Relaxed structures: Nb3Au on amorphous HfO2

The learned potential PET-MAD made the oxide and the electrode by melting and quenching. DFT then relaxed the atoms toward forces of 0.1 eV/Å.

A periodic stack of oxide and electrode (Au17Hf42Nb51O84), relaxed in r2SCAN:
194
Lattice="10.5 0 0 0 10.5 0 0 0 26.2262" pbc="T T T"
O 8.933 3.089 0.14
Hf 3.847 5.666 0.193
Hf 5.495 0.098 0.356
O 6.935 9.165 0.84
Hf 6.846 7.044 0.942
O 1.325 2.203 1.018
O 0.131 7.847 1.095
O 2.819 6.924 1.444
O 9.021 0.773 1.531
O 0.65 4.607 1.569
O 5.391 5.792 1.566
O 3.433 4.202 1.715
O 4.541 9.467 1.811
O 1.796 10.045 1.765
Hf 10.277 9.656 1.96
O 6.016 1.075 2.118
O 8.584 6.474 2.078
Hf 0.073 6.279 2.393
Hf 1.882 3.333 2.704
Hf 3.029 8.548 2.742
O 6.539 7.624 2.858
Hf 6.62 9.603 3.029
O 8.764 8.928 3.183
Hf 8.938 1.896 3.264
Hf 4.321 5.274 3.279
O 1.073 7.679 3.538
O 5.527 3.679 3.639
Hf 4.929 1.741 3.701
O 2.894 1.815 3.737
O 0.121 2.933 3.688
O 10.337 0.355 3.752
O 4.211 7.275 3.883
O 2.388 4.893 3.968
O 7.736 0.593 4.139
O 9.726 5.573 4.107
Hf 8.122 7.008 4.095
O 5.134 10.314 4.339
O 8.113 3.308 4.437
O 2.439 9.513 4.562
Hf 1.471 0.704 4.99
O 6.637 5.999 4.998
O 7.016 8.771 5.099
Hf 9 9.794 5.265
O 9.474 7.821 5.42
Hf 9.966 4.048 5.477
O 4.496 5.021 5.503
O 5.688 1.981 5.567
Hf 6.508 3.972 5.606
Hf 1.104 7.895 5.574
Hf 4.996 7.126 5.775
O 1.439 3.369 5.881
O 0.417 9.746 6.01
O 10.039 1.763 6.097
O 2.921 7.042 6.134
Hf 6.015 10.481 6.238
Hf 2.591 4.974 6.312
O 0.635 5.853 6.401
O 8.321 4.631 6.537
O 7.926 0.12 6.808
O 5.002 8.793 6.881
Nb 1.207 2.121 7.512
Nb 8.989 1.584 7.982
Au 3.733 3.215 8.153
Au 6.498 2.893 8.386
Au 2.381 10.252 8.38
Nb 8.462 4.777 8.547
Nb 0.236 6.093 8.469
Au 9.917 8.696 8.545
Au 5.39 5.654 8.57
Au 5.014 0.73 8.842
Nb 4.933 8.364 8.909
Nb 0.378 3.324 9.539
Nb 7.506 7.403 9.485
Nb 2.498 5.254 9.618
Nb 7.424 10.239 9.847
Nb 10.356 0.477 9.979
Nb 1.984 8.108 10.075
Nb 2.522 1.659 10.351
Nb 8.267 2.467 10.609
Nb 4.822 3.291 10.868
Au 6.841 5.216 11.127
Nb 9.77 5.106 11.168
Nb 9.482 8.217 11.222
Nb 4.237 9.93 11.164
Nb 4.228 6.473 11.302
Nb 6.476 8.597 11.81
Nb 2.321 4.042 12.005
Nb 1.215 10.028 11.976
Nb 6.14 1.337 12.184
Nb 1.148 6.843 12.24
Nb 0.214 2.274 12.427
Nb 8.636 0.265 12.657
Nb 8.105 3.507 13.023
Nb 3.31 1.387 13.058
Nb 8.362 6.585 13.165
Nb 3.164 8.546 13.206
Nb 5.109 4.001 13.475
Au 5.602 6.859 13.891
Nb 0.019 5.043 14.03
Nb 10.113 8.614 13.969
Au 2.91 5.704 14.117
Nb 5.61 9.957 14.103
Au 1.243 0.227 14.685
Nb 2.028 3.056 14.8
Nb 7.298 1.836 15.018
Nb 9.813 2.183 15.149
Nb 4.746 1.907 15.239
Nb 7.444 4.883 15.337
Au 8.361 9.857 15.6
Nb 1.61 7.691 15.663
Au 4.181 8.358 15.92
Au 9.457 6.835 16.175
Nb 4.651 5.449 16.264
Nb 6.836 7.633 16.396
Nb 3.115 0.258 16.688
Nb 1.229 4.751 16.655
Au 5.992 10.443 17.034
Nb 0.194 9.479 17.066
Nb 6.209 3.24 17.283
Au 3.357 3.014 17.39
Au 9.078 4.087 17.401
Au 0.78 1.785 17.565
Nb 8.396 1.468 17.728
Nb 6.686 5.918 18.276
Nb 0.751 6.633 18.323
Nb 3.315 5.938 18.46
Nb 4.877 8.264 18.487
Nb 2.252 8.959 18.595
O 6.464 2.122 19.133
O 8.559 0.034 19.406
Hf 4.531 2.761 19.857
Hf 1.344 3.485 19.923
O 5.189 6.543 19.927
O 0.431 5.407 20.003
Hf 6.697 0.331 20.112
O 3.245 4.504 20.111
O 7.782 6.562 20.082
Hf 10.352 0.082 20.243
O 5.746 9.06 20.168
O 2.731 2.025 20.486
O 10.473 2.088 20.606
O 1.826 9.875 20.562
O 4.967 1.016 21.136
O 5.625 4.039 21.101
Hf 9.394 5.957 21.099
O 10.081 8.458 21.118
Hf 6.596 7.677 21.353
O 8.926 4.069 21.618
Hf 4.258 5.565 21.587
O 7.461 1.467 21.675
Hf 1.569 8.11 21.741
Hf 3.182 0.482 21.766
O 2.489 6.375 22.017
O 1.237 3.665 22.113
O 7.305 9.483 22.128
Hf 7.123 3.363 22.181
O 10.078 0.333 22.325
O 3.3 9.051 22.509
O 8.199 7.049 22.627
Hf 10.19 2.426 22.69
O 0.095 6.298 22.726
O 5.203 7.085 22.672
O 3.689 4.375 23.126
Hf 9.287 8.929 23.056
O 2.901 1.419 23.445
Hf 6.855 0.579 23.528
Hf 1.661 5.122 23.514
O 0.82 8.725 23.503
O 5.796 2.45 23.622
O 7.352 4.673 23.683
O 8.361 2.242 23.847
O 10.212 4.103 24.057
Hf 9.016 5.919 24.306
Hf 4.146 8.252 24.278
O 8.397 10.185 24.4
Hf 3.946 2.837 24.48
O 5.404 9.904 24.502
O 2.718 6.724 24.731
O 9.387 7.82 24.815
O 0.408 1.767 24.871
O 2.369 4.019 25.258
Hf 7.104 3.594 25.354
O 0.405 5.864 25.415
Hf 0.924 7.9 25.441
O 2.666 9.23 25.423
Hf 9.094 1.059 25.717
O 6.916 1.38 25.719
O 5.163 4.037 25.693
O 5.178 7.179 25.684
O 7.774 5.569 25.922
O 3.844 1.315 26.029
Hf 0.404 3.679 26.002
Hf 1.918 0.551 26.13
O 0.051 10.041 26.099

A periodic stack of oxide and electrode (Au17Hf42Nb51O84), relaxed in r2SCAN:
194
Lattice="10.5 0 0 0 10.5 0 0 0 26.5905" pbc="T T T"
O 4.325 1.496 0
O 6.415 9.316 0.149
O 9.04 8.341 0.253
Hf 7.338 0.604 0.366
O 6.737 2.488 0.848
O 0.783 6.168 0.77
Hf 2.211 7.882 0.79
O 3.536 9.498 0.877
O 8.942 0.309 1.574
O 2.228 1.378 1.566
O 4.13 3.595 1.554
O 6.662 7.382 1.725
O 3.86 7.035 1.763
Hf 5.174 8.751 1.85
Hf 0.177 1.788 1.95
O 9.292 3.494 1.87
O 0.994 8.889 1.941
O 5.947 0.209 2.119
Hf 4.223 1.582 2.103
Hf 9.549 8.752 2.247
O 6.204 4.876 2.361
Hf 0 5.181 2.409
O 9.07 6.679 2.469
Hf 7.364 3.271 2.794
Hf 4.048 5.194 2.819
O 1.047 3.404 2.91
O 2.026 5.779 3.271
Hf 7.117 6.428 3.496
O 3.425 0.562 3.662
O 0.204 0.786 3.697
O 5.634 2.146 3.69
O 8.153 9.119 3.685
O 5.474 8.781 3.911
O 8.189 1.817 4.032
O 7.993 4.668 4.123
Hf 6.864 0.22 4.159
O 0.132 8.422 4.205
O 5.166 6.053 4.311
O 3.66 3.778 4.361
O 10.478 5.421 4.455
Hf 1.722 10.214 4.663
Hf 1.529 3.814 4.835
O 2.73 8.351 4.834
Hf 1.347 6.857 5.074
O 7.994 7.023 5.232
Hf 4.079 1.722 5.327
O 1.952 1.943 5.381
Hf 9.649 1.391 5.525
O 5.538 0.25 5.637
Hf 9.163 8.664 5.617
O 10.07 3.38 5.707
Hf 4.483 8.876 5.75
O 8.187 10.48 5.794
Hf 8.904 5.271 5.961
O 2.409 5.361 5.95
Hf 4.686 5.093 6.08
O 0.238 10.189 6.059
O 3.173 10.42 6.151
O 10.272 7.017 6.403
O 6.843 5.024 6.534
O 4.6 3.099 6.725
O 4.518 7.057 6.771
Au 9.898 1.83 8.318
Au 6.989 8.332 8.482
Au 3.389 9.571 8.468
Nb 6.889 5.273 8.583
Au 0.613 9.524 8.595
Au 5.844 0.469 8.713
Nb 4.966 3.378 8.723
Au 9.694 4.712 8.719
Nb 4.554 6.547 8.785
Au 1.617 6.39 9.085
Nb 9.431 7.392 9.457
Nb 7.568 2.665 9.623
Nb 2.826 4.071 10.076
Nb 2.321 0.951 10.501
Nb 9.903 0.31 10.738
Au 0.195 3.028 10.722
Nb 4.772 9.203 10.729
Nb 7.562 10.024 10.797
Nb 1.855 8.672 10.921
Nb 6.689 7.137 11.049
Nb 4.986 1.703 11.121
Nb 5.612 4.456 11.266
Nb 8.551 5.273 11.314
Au 3.71 6.618 11.333
Nb 1.258 5.546 11.79
Nb 9.872 8.162 11.996
Nb 7.498 2.421 12.264
Nb 2.559 2.726 12.548
Nb 0.982 10.447 13.08
Nb 3.545 10.447 13.104
Nb 9.931 3.172 13.288
Nb 6.198 10.35 13.254
Nb 8.872 0.275 13.395
Au 3.969 5.117 13.629
Nb 4.786 7.807 13.594
Nb 7.584 7.938 13.617
Nb 7.148 5.118 13.652
Nb 2.004 7.399 13.746
Au 9.942 6.079 13.797
Nb 4.901 2.587 14.02
Nb 1.558 4.133 14.719
Nb 7.263 2.297 15.083
Nb 10.305 8.901 15.091
Nb 2.254 1.319 15.339
Nb 10.094 1.712 15.643
Nb 4.839 0.247 15.717
Nb 9.157 4.285 15.817
Nb 2.753 8.849 15.763
Nb 7.801 10.023 15.858
Nb 5.903 5.061 16.059
Nb 8.415 6.766 16.143
Nb 5.875 7.893 16.11
Nb 3.363 5.949 16.295
Nb 0.773 6.29 16.321
Au 3.557 3.194 16.979
Au 0.747 10.493 17.435
Nb 0.891 3.431 17.483
Au 6.114 2.037 17.556
Nb 9.058 8.615 17.793
Nb 7.845 4.127 18.117
Au 6.195 9.728 18.178
Au 3.45 10.418 18.152
Au 1.458 7.921 18.343
Nb 4.3 7.469 18.443
Nb 9.761 5.919 18.656
Nb 6.956 6.824 18.715
Nb 5.098 4.435 18.983
Nb 2.339 5.213 19.034
O 1.42 3.255 19.724
O 8.578 3.113 19.895
Hf 2.856 1.704 20.291
Hf 7.033 1.799 20.334
O 4.991 2.521 20.292
O 6.981 10.343 20.329
O 4.415 8.033 20.525
O 9.95 5.174 20.747
O 0.868 0.972 20.841
O 7.102 6.996 20.8
Hf 10.347 2.757 20.971
O 5.46 4.906 21.043
Hf 7.818 5.049 20.961
O 2.069 5.944 21.003
Hf 5.146 9.794 21.061
O 3.494 0.197 21.371
Hf 4.002 6.318 21.43
O 9.431 8.142 21.514
O 8.926 1.325 21.729
Hf 10.299 10.016 21.917
Hf 0.336 6.631 21.985
O 3.088 2.711 22.124
O 7.256 3.466 22.145
O 1.327 8.545 22.149
O 6.001 1.28 22.224
Hf 5.065 3.268 22.278
Hf 7.676 7.83 22.602
O 8.626 5.908 22.818
O 5.922 8.993 22.802
O 0.439 2.975 22.853
O 3.845 4.855 23.021
O 8.534 9.81 23.141
O 3.655 7.439 23.248
Hf 7.61 1.32 23.467
O 1.16 5.538 23.5
O 6.168 6.13 23.469
Hf 2.198 3.71 23.726
O 0.393 0.002 23.794
Hf 2.105 8.558 24.035
Hf 7.483 4.701 24.214
O 0.014 7.649 24.197
O 8.59 2.927 24.331
O 5.854 3.218 24.274
O 2.115 1.933 24.742
Hf 4.371 6.079 24.666
O 7.676 8.191 24.704
O 3.535 9.885 24.681
Hf 10.442 2.035 24.778
Hf 5.461 9.351 24.76
O 6.386 0.602 24.95
Hf 9.548 9.252 25.057
O 8.804 0.656 25.379
O 0.548 3.92 25.355
O 3.537 4.345 25.431
Hf 0.283 5.869 25.391
O 2.437 6.986 25.464
O 8.723 5.743 25.587
O 5.258 7.546 25.721
O 6.21 5.181 25.92
O 1.273 9.271 25.902
Hf 2.422 0.59 26.251
Hf 5.107 3.368 26.253
Hf 7.265 7.116 26.383
O 0.434 1.323 26.571

A periodic stack of oxide and electrode (Au17Hf42Nb51O84), relaxed in r2SCAN:
194
Lattice="10.5 0 0 0 10.5 0 0 0 26.1456" pbc="T T T"
Hf 2.415 0.235 0.127
Hf 2.977 7.048 0.126
O 8.114 2.82 0.632
O 2.628 2.463 0.683
Hf 5.72 9.799 0.669
Hf 1.465 4.223 0.781
Hf 9.582 1.267 1.026
O 7.035 8.116 0.969
O 7.057 5.439 1.146
O 9.481 6.256 1.052
O 2.107 8.899 1.306
O 9.758 9.65 1.32
O 4.08 0.359 1.421
Hf 0.254 7.836 1.422
O 4.904 3.33 1.459
O 10.356 3.289 1.534
O 7.326 0.282 1.74
O 1.675 6.212 1.657
Hf 6.471 2.189 1.833
O 4.262 6.44 1.766
Hf 8.732 4.552 2.057
O 5.119 8.825 2.446
Hf 6.117 6.936 2.453
O 2.457 4.094 2.61
O 1.993 0.714 2.691
Hf 3.475 2.371 2.756
Hf 3.329 9.43 2.995
Hf 8.459 9.66 3.033
O 7.828 3.015 3.14
O 9.723 0.853 3.28
O 9.878 8.09 3.325
O 5.329 1.664 3.427
Hf 3.2 5.79 3.446
O 7.307 5.525 3.553
O 9.866 5.196 3.651
O 7.373 8.116 3.729
O 2.468 7.751 3.92
O 4.423 4.134 4.294
Hf 1.045 1.026 4.426
O 5.037 6.653 4.351
Hf 8.768 6.755 4.435
O 7.516 0.345 4.519
O 2.558 2.339 4.648
O 3.84 10.354 4.618
Hf 8.461 2.092 4.819
O 10.386 2.661 4.899
Hf 6.253 4.754 5.215
O 2.097 5.356 5.199
Hf 5.495 0.753 5.287
O 1.029 9.758 5.328
O 6.67 2.752 5.619
Hf 0.189 4.588 5.62
O 10.292 6.811 5.759
Hf 1.568 7.928 5.773
O 8.543 4.46 5.852
O 7.233 6.619 5.957
Hf 3.265 3.671 6.117
Hf 5.425 7.662 6.211
O 5.878 9.528 6.263
O 4.374 1.937 6.553
O 4.767 5.215 6.614
O 3.449 8.037 6.556
O 1.365 3.41 6.844
Au 8.491 0.816 7.533
Nb 8.327 5.88 7.623
Nb 7.653 3.408 7.677
Au 0.636 6.054 8.246
Nb 3.599 9.158 8.351
Nb 5.057 2.088 8.456
Nb 10.498 3.165 8.482
Nb 5.456 4.807 8.518
Au 2.034 0.902 8.923
Au 6.335 7.494 8.958
Au 2.762 3.807 9.234
Nb 6.375 10.297 9.257
Nb 3.471 6.62 9.633
Nb 1.508 8.348 9.645
Nb 9.991 10.334 9.567
Au 9.222 7.529 9.696
Nb 8.302 1.721 10.261
Nb 8.231 4.754 10.304
Nb 0.593 2.668 10.86
Nb 5.987 3.293 10.883
Nb 0.529 5.469 10.863
Nb 4.595 9.145 10.95
Nb 3.85 1.535 11.014
Nb 7.684 9.084 11.329
Nb 5.557 6.414 11.427
Au 1.755 10.261 11.562
Nb 3.391 4.508 11.81
Nb 9.693 0.498 12.316
Nb 6.387 0.81 12.338
Au 0.007 8.174 12.337
Nb 8.506 6.276 12.424
Nb 2.786 7.506 12.428
Nb 8.999 3.377 12.696
Nb 1.619 2.169 13.332
Nb 6.368 4.812 13.34
Nb 0.795 4.987 13.419
Nb 3.716 10.439 13.381
Nb 6.008 8.318 13.547
Nb 4.419 2.782 13.723
Nb 3.989 5.895 14.189
Nb 8.25 10.353 14.306
Nb 1.119 9.986 14.414
Au 7.277 2.613 14.71
Nb 8.898 7.617 14.663
Nb 1.378 7.283 14.932
Nb 10.223 2.033 15.14
Nb 5.578 0.494 15.244
Nb 9.127 5.05 15.281
Nb 3.961 8.696 15.45
Nb 1.894 4.129 15.733
Nb 2.887 1.371 15.862
Nb 4.795 4.083 16.083
Nb 6.112 6.67 16.054
Nb 6.987 9.221 16.468
Nb 9.914 9.429 16.536
Au 3.248 6.31 16.925
Nb 8.396 1.484 16.955
Au 7.338 4.24 17.283
Nb 0.378 6.575 17.331
Au 1.977 9.063 17.322
Nb 8.321 6.919 17.509
Au 5.701 1.971 17.564
Au 10.154 3.662 17.57
Nb 0.907 1.053 17.88
Au 4.78 8.36 18.041
Nb 2.469 3.374 18.205
Au 3.733 0.437 18.626
Au 8.497 9.955 18.739
O 3.983 4.469 19.367
O 7.714 6.478 19.447
O 0.798 6.93 19.422
O 1.367 4.042 19.81
O 0.872 0.496 19.882
O 7.164 2.744 20.071
Hf 4.94 2.826 20.081
Hf 0.726 8.925 20.135
Hf 7.808 4.681 20.361
O 5.44 7.918 20.447
Hf 4.453 6.051 20.657
O 9.409 8.538 20.724
O 7.179 10.162 20.707
Hf 5.181 9.936 20.787
Hf 1.095 2.295 20.942
Hf 0.901 5.643 20.935
Hf 7.575 7.903 20.951
O 3.172 2.391 21.076
O 5.783 4.575 21.146
O 9.627 4.604 21.104
Hf 7.809 1.521 21.498
O 5.407 1.422 21.608
O 2.781 5.724 21.636
O 9.763 1.725 21.781
O 1.436 8.401 21.848
O 7.755 6.129 21.962
O 1.11 3.834 22.446
O 5.015 6.461 22.583
O 4.22 9.763 22.564
O 1.682 1.173 22.675
O 7.757 3.477 22.654
O 6.842 8.55 22.743
Hf 3.656 1.385 22.839
O 0.396 6.194 22.983
O 9.839 9.765 23.166
Hf 9.74 4.366 23.289
Hf 6.481 5.206 23.294
O 7.377 0.93 23.353
O 3.576 3.338 23.666
Hf 2.365 5.007 23.734
Hf 0.608 8.159 23.78
Hf 0.154 0.895 23.937
Hf 4.921 8.153 23.852
Hf 7.993 9.56 24.1
O 3.042 7.014 24.167
O 9.603 2.633 24.314
O 8.299 5.142 24.534
O 5.983 3.702 24.634
O 1.495 9.836 24.632
O 6.155 6.682 24.746
Hf 7.588 2.396 24.756
O 9.062 7.958 24.781
O 3.664 1.079 24.876
O 6.191 9.485 24.923
O 0.811 4.516 24.966
O 8.688 0.56 25.432
Hf 4.34 2.943 25.634
O 1.011 7.428 25.665
O 3.212 4.924 25.76
O 4.139 8.662 25.819
Hf 7.877 6.647 25.861
O 0.651 1.212 25.996
O 5.982 1.522 26.025

A periodic stack of oxide and electrode (Au17Hf42Nb51O84), relaxed in r2SCAN:
194
Lattice="10.5 0 0 0 10.5 0 0 0 26.245" pbc="T T T"
O 8.902 8.644 0.013
O 9.434 0.731 0.066
Hf 5.372 4.831 0.241
Hf 2.998 7.525 0.233
O 4.634 0.777 0.444
Hf 3.105 2.283 0.585
Hf 7.17 7.563 0.717
O 1.135 1.702 0.897
O 8.83 6.319 0.96
O 7.076 0.116 1.086
O 8.628 3.155 1.18
O 1.2 6.965 1.278
O 3.734 5.99 1.468
O 3.02 9.187 1.569
O 0.482 9.695 1.58
Hf 6.942 2.154 1.744
O 5.042 3.199 1.707
O 5.375 8.096 1.686
O 6.514 5.728 1.857
O 0.14 4.325 2.031
Hf 9.032 9.961 2.007
Hf 4.884 10.054 2.084
O 2.587 3.666 2.255
Hf 8.606 4.893 2.337
Hf 1.91 5.605 2.499
O 7.856 8.415 2.498
O 3.206 1.127 2.632
O 8.508 1.134 2.901
Hf 1.799 10.168 3.016
O 5.743 1.181 3.19
Hf 5.067 6.447 3.226
O 7.307 3.556 3.326
Hf 4.156 2.854 3.587
Hf 0.864 3.087 3.652
O 0.665 1.128 3.781
O 8.856 6.145 3.874
O 3.134 6.491 4.014
O 9.781 9.38 3.996
O 4.507 9.626 4.099
O 5.095 4.64 4.175
O 0.905 5.207 4.24
Hf 7.966 8.075 4.476
O 6.101 7.356 4.598
O 9.726 3.112 4.703
O 1.969 9.147 4.728
O 2.554 3.418 4.812
Hf 9.156 1.067 4.856
O 7.513 9.95 5.055
Hf 5.825 0.476 5.215
Hf 6.694 3.683 5.274
O 4.988 2.332 5.367
Hf 9.814 5.641 5.644
O 7.443 1.87 5.679
Hf 2.372 5.362 5.837
Hf 3.613 8.525 5.806
O 1.087 6.907 6.006
O 9.157 7.587 6.035
Hf 0.323 8.864 5.961
O 8.037 4.841 6.128
O 10.206 0.239 6.3
O 4.884 9.86 6.622
O 0.68 4.497 6.73
O 3.708 6.7 6.708
Au 6.4 5.22 7.832
Au 3.074 2.756 7.997
Au 2.068 9.167 8.263
Au 10.237 1.002 8.541
Nb 0.345 3.666 8.489
Au 9.702 8.645 8.651
Nb 4.892 9.658 8.682
Nb 4.13 6.981 8.793
Au 6.992 7.919 8.764
Nb 8.159 3.091 9.037
Au 8.994 5.981 9.01
Au 5.581 1.804 9.159
Nb 4.617 4.336 9.63
Nb 7.757 0.001 9.883
Nb 2.766 1.414 10.339
Nb 1.956 4.407 10.291
Nb 1.002 7.105 10.322
Nb 0.484 9.903 10.741
Nb 6.624 5.441 10.871
Nb 3.243 9.023 10.857
Nb 10.316 1.927 11.101
Nb 9.671 4.518 11.092
Nb 6.026 8.142 11.257
Nb 7.255 2.809 11.362
Nb 5.284 0.334 11.582
Nb 8.997 7.907 11.605
Nb 3.497 6.176 11.711
Nb 4.327 3.27 12.197
Nb 8.034 0.209 12.349
Nb 2.636 0.637 12.876
Nb 1.745 3.37 12.945
Nb 1.386 8.264 12.945
Nb 0.389 5.874 13.229
Nb 8.094 5.92 13.156
Au 0.007 0.185 13.498
Nb 4.012 8.577 13.497
Nb 9.562 3.103 13.602
Nb 5.589 6.133 13.555
Nb 6.873 8.867 13.919
Nb 6.367 3.14 13.972
Nb 5.21 0.616 14.399
Nb 3.038 5.517 14.378
Nb 9.413 8.2 14.794
Nb 8.184 1.058 14.95
Nb 3.583 2.643 15.239
Nb 2.317 9.988 15.349
Nb 8.245 4.531 15.426
Nb 1.007 1.813 15.597
Nb 0.821 4.297 15.761
Au 1.413 7.286 15.795
Au 5.22 4.864 16.012
Nb 7.17 7.024 16.084
Nb 4.451 7.846 16.117
Nb 7.201 9.907 16.621
Au 10.03 10.192 16.701
Au 4.455 0.192 16.985
Au 6.439 2.217 16.951
Nb 9.813 5.987 17.201
Nb 9.225 2.806 17.416
Nb 2.453 5.808 17.99
Au 1.992 0.599 18.069
Au 4.217 3.468 18.233
Nb 7.472 4.504 18.187
Nb 8.506 7.952 18.219
Nb 2.823 8.376 18.169
Au 1.45 3.255 18.301
Nb 5.531 6.293 18.372
Nb 5.826 8.837 18.544
O 9.212 1.874 19.219
O 10.152 8.818 19.3
Hf 10.299 0.239 19.697
O 1.763 5.959 20.047
Hf 7.36 1.915 20.18
O 7.38 3.963 20.193
O 3.509 8.562 20.215
Hf 10.489 7.052 20.273
O 5.64 6.175 20.496
O 6.07 9.358 20.482
O 5.517 1.378 20.734
O 8.405 7.635 20.731
Hf 3.709 6.515 20.805
O 8.498 0.174 20.9
O 2.995 1.13 21.065
O 3.454 4.48 21.091
Hf 1.4 4.131 21.169
O 9.741 5.47 21.296
Hf 7.552 5.79 21.253
Hf 4.302 10.088 21.385
O 0.498 0.663 21.524
Hf 4.296 2.729 21.67
O 0.892 8.022 21.679
Hf 7.431 9.036 21.898
O 7.662 2.184 22.211
O 10.434 3.167 22.234
Hf 9.446 1.327 22.676
O 6.837 7.197 22.687
O 2.489 3.034 22.822
O 1.431 5.389 22.834
O 3.674 6.992 22.788
O 2.707 9.553 22.872
Hf 2.073 0.948 22.959
O 5.522 9.381 22.988
O 4.249 1.14 23.123
O 5.312 3.723 23.066
O 7.869 4.798 23.059
Hf 9.832 4.855 23.406
Hf 1.699 7.689 23.398
O 8.476 10.038 23.413
O 10.122 6.949 23.887
Hf 6.964 3.086 23.964
O 0.353 0.76 24.106
Hf 5.405 7.407 24.112
O 9.081 2.722 24.397
Hf 2.776 4.585 24.356
O 6.502 1.117 24.644
Hf 4.692 0.034 24.726
O 4.225 5.965 25.128
O 3.951 8.608 25.097
O 2.685 0.777 25.169
O 1.86 6.307 25.156
O 1.23 8.613 25.328
Hf 7.873 10.291 25.318
O 9.992 4.909 25.44
O 6.416 8.885 25.367
O 1.622 3.492 25.523
O 6.55 6.316 25.497
O 4.065 3.505 25.567
Hf 0.885 0.021 25.932
O 6.704 3.489 25.934
Hf 10.312 6.919 25.899
Hf 10.177 2.982 26.192
